Relaxed surfaces of CdZn3Se4 (P63mc)

Miller indices refer to the conventional cell with roughly a = 8.1 Å, c = 6.7 Å. A slab's termination, or an adsorbate's site, needn't be the most stable one. Unless it was free, the lattice is the bulk crystal's, which may come from another functional.

A (10-10) slab (4 Cd, 16 Se and 12 Zn atoms), relaxed in r2SCAN+rVV10:
32
Lattice="6.675 0 0 0 8.1217 0 0 0 26.2058" pbc="T T F"
Se 5.854 1.922 6.996
Se 5.854 6.2 6.996
Zn 3.68 2.01 7.81
Zn 3.68 6.112 7.81
Se 2.403 0 8.224
Zn 6.537 0 8.297
Cd 6.567 4.061 8.298
Se 2.589 4.061 8.505
Cd 3.299 0 10.739
Se 5.943 0 10.715
Se 5.738 4.061 10.831
Zn 3.291 4.061 10.886
Zn 6.601 2.049 11.916
Zn 6.601 6.072 11.916
Se 2.379 2.1 12.007
Se 2.379 6.022 12.007
Se 5.717 2.1 14.199
Se 5.717 6.022 14.199
Zn 3.263 2.049 14.29
Zn 3.263 6.072 14.29
Zn 6.628 4.061 15.32
Se 2.401 4.061 15.375
Se 2.605 0 15.49
Cd 6.636 0 15.467
Se 5.926 4.061 17.701
Zn 3.199 0 17.909
Cd 3.23 4.061 17.908
Se 5.74 0 17.982
Zn 0.343 2.01 18.396
Zn 0.343 6.112 18.396
Se 2.516 1.922 19.21
Se 2.516 6.2 19.21

A (10-10) slab (4 Cd, 16 Se and 12 Zn atoms), relaxed in r2SCAN+rVV10:
32
Lattice="6.675 0 0 0 8.1217 0 0 0 26.1027" pbc="T T F"
Se 6.124 0 7.042
Se 5.832 4.061 7.023
Cd 3.701 0 7.715
Zn 3.66 4.061 7.858
Zn 6.542 2.08 8.256
Zn 6.542 6.042 8.256
Se 2.386 2.113 8.439
Se 2.386 6.009 8.439
Se 5.726 2.131 10.603
Se 5.726 5.991 10.603
Zn 3.275 2.057 10.741
Zn 3.275 6.065 10.741
Cd 6.637 0 11.82
Se 2.382 4.061 11.816
Zn 6.602 4.061 11.81
Se 2.597 0 11.914
Se 5.934 4.061 14.189
Zn 3.265 0 14.292
Se 5.72 0 14.287
Cd 3.299 4.061 14.282
Zn 6.612 2.004 15.362
Zn 6.612 6.118 15.362
Se 2.388 1.93 15.5
Se 2.388 6.192 15.5
Se 5.724 1.948 17.664
Se 5.724 6.174 17.664
Zn 3.205 1.981 17.846
Zn 3.205 6.141 17.846
Zn 0.322 0 18.245
Cd 0.363 4.061 18.388
Se 2.495 0 19.08
Se 2.787 4.061 19.061

A (11-20) slab (6 Cd, 24 Se and 18 Zn atoms), relaxed in r2SCAN+rVV10 with the first 16 atoms held:
48
Lattice="6.675 0 0 0 14.0673 0 0 0 24.6214" pbc="T T F"
Cd 0.034 2.345 11.251
Se 2.663 2.345 11.251
Zn 3.329 4.723 11.251
Se 5.778 4.792 11.251
Se 2.44 9.275 11.251
Zn 6.666 9.345 11.251
Cd 3.372 11.723 11.251
Se 6 11.723 11.251
Se 2.44 5.913 13.192
Se 5.778 8.154 13.192
Zn 3.329 1.155 13.31
Zn 6.666 5.878 13.252
Zn 3.329 8.189 13.252
Zn 6.666 12.912 13.31
Se 5.778 1.121 13.371
Se 2.44 12.947 13.371
Se 2.488 2.101 7.04
Se 5.826 11.966 7.04
Se 6.089 4.802 7.1
Se 2.752 9.265 7.1
Cd 3.634 4.309 7.626
Cd 0.297 9.758 7.626
Zn 0.297 2.686 7.698
Zn 3.634 11.381 7.698
Se 5.786 1.123 9.106
Zn 3.306 1.191 9.13
Se 2.449 12.944 9.106
Zn 6.644 12.876 9.13
Zn 6.659 5.85 9.213
Zn 3.321 8.217 9.213
Se 2.453 5.914 9.302
Se 5.791 8.153 9.302
Se 2.433 2.245 15.312
Se 5.966 4.672 15.275
Se 2.628 9.395 15.275
Se 5.771 11.823 15.312
Zn 6.627 2.275 15.385
Cd 3.306 4.743 15.416
Cd 6.643 9.325 15.416
Zn 3.289 11.792 15.385
Zn 3.588 0.731 16.801
Zn 0.251 13.337 16.801
Zn 0.245 6.219 16.871
Zn 3.582 7.849 16.871
Se 5.812 1.266 17.437
Se 2.474 12.801 17.437
Se 2.47 5.896 17.607
Se 5.807 8.171 17.607

A (21-30) slab (8 Cd, 32 Se and 24 Zn atoms), relaxed in r2SCAN+rVV10:
64
Lattice="6.675 0 0 0 21.4881 0 0 0 24.2835" pbc="T T F"
Se 5.782 15.287 7.021
Se 6.049 4.711 7.155
Se 2.437 13.053 7.471
Se 2.432 2.042 7.628
Cd 3.612 4.304 7.787
Zn 3.581 15.086 7.838
Zn 0.212 13.521 8.129
Zn 0.241 2.753 8.158
Se 5.798 8.527 8.403
Se 5.788 19.39 8.367
Cd 6.533 16.956 8.9
Zn 6.528 6.279 8.963
Se 2.37 6.182 9.123
Se 2.55 16.858 9.139
Zn 3.618 19.017 9.136
Zn 3.616 8.223 9.184
Se 5.732 1.436 9.805
Zn 3.257 1.524 9.841
Cd 3.29 12.31 9.825
Se 5.94 12.26 9.957
Zn 6.588 9.85 10.257
Zn 6.583 20.631 10.269
Se 2.385 20.736 10.262
Se 2.386 9.888 10.38
Se 5.71 5.492 11.17
Zn 3.244 5.391 11.299
Se 5.725 16.084 11.301
Zn 3.263 16.064 11.389
Se 2.591 3.045 11.711
Cd 6.612 3.061 11.671
Zn 6.604 13.824 11.73
Se 2.391 13.831 11.816
Se 5.729 9.192 12.467
Zn 3.267 9.199 12.554
Cd 3.275 19.962 12.613
Se 5.928 19.978 12.573
Zn 6.601 6.959 12.894
Se 2.387 6.939 12.982
Zn 6.582 17.632 12.984
Se 2.373 17.531 13.114
Se 5.723 13.135 13.903
Se 5.722 2.287 14.021
Zn 3.245 2.392 14.015
Zn 3.251 13.173 14.026
Se 2.603 10.763 14.327
Zn 6.594 0.011 14.442
Se 2.395 0.098 14.479
Cd 6.627 10.713 14.459
Zn 0.281 4.006 15.148
Se 5.887 6.165 15.144
Zn 0.278 14.8 15.1
Se 5.707 16.841 15.16
Zn 3.191 16.744 15.32
Cd 3.196 6.067 15.383
Se 2.45 3.633 15.917
Se 2.46 14.496 15.88
Zn 3.579 20.27 16.125
Zn 3.549 9.502 16.154
Zn 0.244 7.936 16.446
Cd 0.274 18.719 16.497
Se 5.769 20.981 16.656
Se 5.775 9.97 16.813
Se 2.711 18.312 17.128
Se 2.444 7.736 17.262
